Relaxed structures from a DFT study of gaseous SnMe3(NHtBu); name: (tert-butylamido)trimethyltin

They can include metastable forms and fragments. An ion may have rearranged or come apart. Learned potentials proposed many of the starting structures.

The neutral form of SnMe3(NHtBu) (7 C, 19 H, 1 N and 1 Sn atoms, singlet), relaxed in ωB97X-D3(BJ):
28
pbc="F F F"
Sn 0.611 -1.125 0.765
C 0.56 -2.699 -0.668
H 0.789 -3.664 -0.191
H 1.306 -2.512 -1.454
H -0.432 -2.771 -1.138
C -1.102 -1.249 2.04
H -2.035 -1.198 1.46
H -1.102 -0.427 2.772
H -1.091 -2.203 2.59
C 2.398 -1.198 1.924
H 2.484 -2.163 2.446
H 3.278 -1.075 1.276
H 2.406 -0.397 2.679
C -1.244 2.055 0.176
C -0.361 1.334 -0.857
C 0.202 2.36 -1.853
C -1.2 0.3 -1.616
N 0.767 0.642 -0.224
H -2.081 2.589 -0.303
H -1.662 1.337 0.899
H -0.649 2.794 0.739
H 0.819 1.854 -2.611
H -0.605 2.913 -2.361
H 0.837 3.094 -1.33
H -1.663 -0.424 -0.924
H -0.572 -0.256 -2.329
H -2.016 0.787 -2.171
H 1.358 1.303 0.265

The cation of SnMe3(NHtBu) (7 C, 19 H, 1 N and 1 Sn atoms, charge +1, doublet), relaxed in ωB97X-D3(BJ):
28
pbc="F F F"
Sn 1.123 -1.299 0.218
C -0.484 -2.519 0.843
H -0.075 -3.464 1.232
H -1.068 -2.041 1.641
H -1.141 -2.753 -0.006
C 2.231 -0.287 1.7
H 2.632 0.657 1.303
H 1.616 -0.081 2.586
H 3.08 -0.921 1.997
C 2.213 -1.995 -1.448
H 2.833 -2.852 -1.146
H 2.88 -1.211 -1.835
H 1.536 -2.329 -2.248
C -2.315 0.632 -0.763
C -0.957 1.247 -0.322
C -0.749 2.61 -1.002
C -0.878 1.354 1.2
N 0.045 0.32 -0.808
H -3.115 1.312 -0.434
H -2.476 -0.35 -0.298
H -2.376 0.531 -1.857
H -1.532 3.306 -0.668
H -0.814 2.527 -2.098
H 0.228 3.039 -0.734
H -1.671 2.021 1.567
H 0.089 1.771 1.517
H -1.023 0.375 1.681
H 0.169 0.401 -1.82

The anion of SnMe3(NHtBu) (7 C, 19 H, 1 N and 1 Sn atoms, charge -1, doublet), relaxed in ωB97X-D3(BJ):
28
pbc="F F F"
Sn 0.049 -0.942 1.076
C 0.128 -2.486 -0.467
H 0.531 -3.42 -0.036
H 0.786 -2.153 -1.285
H -0.87 -2.705 -0.883
C -0.806 -2.317 2.7
H -1.841 -2.608 2.452
H -0.802 -1.805 3.678
H -0.173 -3.223 2.758
C 2.084 -1.004 1.877
H 2.361 -2.05 2.097
H 2.8 -0.596 1.145
H 2.171 -0.429 2.815
C -1.163 2.399 -0.158
C -0.272 1.515 -1.057
C 0.49 2.429 -2.04
C -1.164 0.562 -1.864
N 0.687 0.716 -0.302
H -1.888 2.994 -0.746
H -1.712 1.765 0.556
H -0.539 3.098 0.426
H 1.117 1.816 -2.708
H -0.197 3.041 -2.654
H 1.156 3.113 -1.486
H -1.756 -0.074 -1.185
H -0.54 -0.101 -2.485
H -1.86 1.117 -2.517
H 1.222 1.347 0.294

The neutral form of SnMe2(NHtBu) (6 C, 16 H, 1 N and 1 Sn atoms, doublet), relaxed in ωB97X-D3(BJ):
24
pbc="F F F"
Sn -0.57 -1.425 -1.045
C -2.643 -1.085 -0.556
H -3.277 -1.746 -1.165
H -2.85 -1.27 0.507
H -2.885 -0.037 -0.792
C -0.375 -1.305 -3.187
H 0.68 -1.362 -3.493
H -0.793 -0.345 -3.531
H -0.924 -2.124 -3.674
C 1.133 2.115 0.92
C 0.798 0.616 0.901
C 2.001 -0.188 1.424
C -0.42 0.353 1.79
N 0.465 0.242 -0.479
H 1.395 2.453 1.936
H 0.274 2.703 0.562
H 1.991 2.328 0.26
H 2.884 -0.021 0.785
H 1.774 -1.266 1.412
H 2.267 0.102 2.454
H -0.653 -0.724 1.835
H -1.304 0.882 1.402
H -0.232 0.693 2.82
H 1.263 0.41 -1.084

The cation of SnMe2(NHtBu) (6 C, 16 H, 1 N and 1 Sn atoms, charge +1, singlet), relaxed in ωB97X-D3(BJ):
24
pbc="F F F"
Sn -0.858 -0.72 -1.358
C -2.724 -1.032 -0.45
H -3.385 -1.54 -1.164
H -2.6 -1.645 0.452
H -3.157 -0.062 -0.166
C -0.392 -1.22 -3.343
H 0.649 -0.95 -3.567
H -1.069 -0.684 -4.025
H -0.534 -2.301 -3.488
C 1.156 2.079 0.86
C 0.842 0.579 0.931
C 2.012 -0.188 1.557
C -0.44 0.338 1.723
N 0.653 0.077 -0.454
H 1.336 2.481 1.868
H 0.319 2.635 0.408
H 2.06 2.263 0.259
H 2.935 -0.046 0.972
H 1.795 -1.267 1.606
H 2.205 0.173 2.578
H -0.679 -0.737 1.779
H -1.292 0.883 1.286
H -0.321 0.698 2.755
H 1.488 0.185 -1.019

The anion of SnMe2(NHtBu) (6 C, 16 H, 1 N and 1 Sn atoms, charge -1, singlet), relaxed in ωB97X-D3(BJ):
24
pbc="F F F"
Sn 1.156 -0.109 -1.623
C 1.717 1.981 -1.054
H 2.036 2.016 0.005
H 0.881 2.692 -1.186
H 2.562 2.332 -1.676
C 3.104 -0.899 -0.919
H 3.928 -0.538 -1.562
H 3.116 -2.002 -0.928
H 3.299 -0.559 0.115
C -1.631 1.065 0.189
C -1.189 -0.386 0.487
C -1.519 -0.706 1.957
C -1.978 -1.344 -0.417
N 0.235 -0.602 0.254
H -1.049 1.773 0.802
H -1.439 1.308 -0.869
H -2.707 1.226 0.393
H -1.21 -1.738 2.192
H -2.599 -0.599 2.171
H -0.97 -0.025 2.631
H -1.729 -1.157 -1.474
H -1.702 -2.385 -0.188
H -3.068 -1.222 -0.282
H 0.757 -0.12 0.982
